Relaxed structures from a DFT study of a free-standing (110) film of 6 cation layers cut from tetragonal (P42/nmc) ZrO2; indexed on a 3.6 × 3.6 × 5.2 Å cell, with 2 HCl taken up on each face per 26 Å² cell

They can include metastable forms, forms that only their symmetry keeps from distorting, and reference structures, such as a clean host or a free molecule. Many lattices were held, and may come from another functional. Learned potentials proposed many of the starting structures, and made any amorphous part.

A film (4 Cl, 4 H, 24 O and 12 Zr atoms), relaxed in r2SCAN+rVV10:
44
Lattice="5.0837 0 0 0 5.2038 0 0 0 31.3" pbc="T T F"
Cl 1.867 4.559 6.999
Cl 4.466 1.831 7.105
H 4.554 4.552 7.524
H 2.09 2.119 7.596
O 1.926 1.937 8.535
O 4.373 4.401 8.463
Zr 2.614 0.041 9.248
Zr 0.056 2.617 9.352
O 3.914 1.218 10.375
O 1.323 4.079 10.36
O 3.865 3.781 10.699
O 1.282 1.429 10.756
Zr 0.047 0.005 11.82
Zr 2.594 2.624 11.811
O 3.852 1.522 13.007
O 1.25 3.655 12.982
O 1.251 1.016 13.231
O 3.838 4.155 13.172
Zr 0.025 2.594 14.345
Zr 2.579 5.2 14.406
O 3.827 3.61 15.629
O 1.289 4.151 15.641
O 3.832 1.06 15.657
O 1.285 1.6 15.67
Zr 0.037 0.01 16.892
Zr 2.567 2.616 16.954
O 1.295 1.054 18.128
O 3.793 4.195 18.069
O 3.791 1.556 18.315
O 1.309 3.687 18.29
Zr 2.588 0.001 19.478
Zr 0.051 2.587 19.488
O 3.821 3.78 20.543
O 1.323 1.43 20.601
O 3.865 1.13 20.937
O 1.371 3.993 20.922
Zr 2.597 2.594 21.946
Zr 0.071 5.17 22.051
O 1.833 0.807 22.835
O 4.47 3.271 22.763
H 4.634 3.089 23.702
H 2.015 0.656 23.774
Cl 1.926 3.377 24.194
Cl 4.411 0.649 24.301

A film (4 Cl, 4 H, 24 O and 12 Zr atoms), relaxed in r2SCAN+rVV10:
44
Lattice="5.0837 0 0 0 5.2038 0 0 0 31.2" pbc="T T F"
Cl 2.049 0.312 7.015
Cl 4.59 2.287 7.016
H 2.135 2.92 7.655
H 4.677 4.883 7.655
O 1.982 3.092 8.596
O 4.523 4.711 8.595
Zr 5 2.753 9.345
Zr 2.458 5.051 9.345
O 1.159 1.319 10.312
O 3.701 1.281 10.312
O 1.16 3.928 10.727
O 3.702 3.876 10.727
Zr 4.97 0.159 11.694
Zr 2.428 2.441 11.694
O 1.761 0.67 12.677
O 4.303 1.93 12.677
O 1.768 3.273 13.436
O 4.31 4.53 13.436
Zr 4.985 2.761 14.416
Zr 2.443 5.043 14.416
O 3.724 1.225 15.399
O 1.182 1.375 15.398
O 3.724 3.827 15.802
O 1.182 3.977 15.802
Zr 4.986 0.159 16.784
Zr 2.444 2.441 16.784
O 1.769 0.671 17.764
O 4.311 1.928 17.764
O 1.762 3.272 18.523
O 4.303 4.532 18.523
Zr 4.971 2.761 19.506
Zr 2.429 5.043 19.506
O 1.161 1.326 20.473
O 3.703 1.274 20.473
O 1.159 3.921 20.888
O 3.701 3.883 20.888
Zr 5.001 0.151 21.855
Zr 2.459 2.449 21.855
O 1.983 0.491 22.604
O 4.524 2.109 22.605
H 2.136 0.318 23.545
H 4.678 2.281 23.545
Cl 2.05 2.914 24.185
Cl 4.592 4.889 24.185
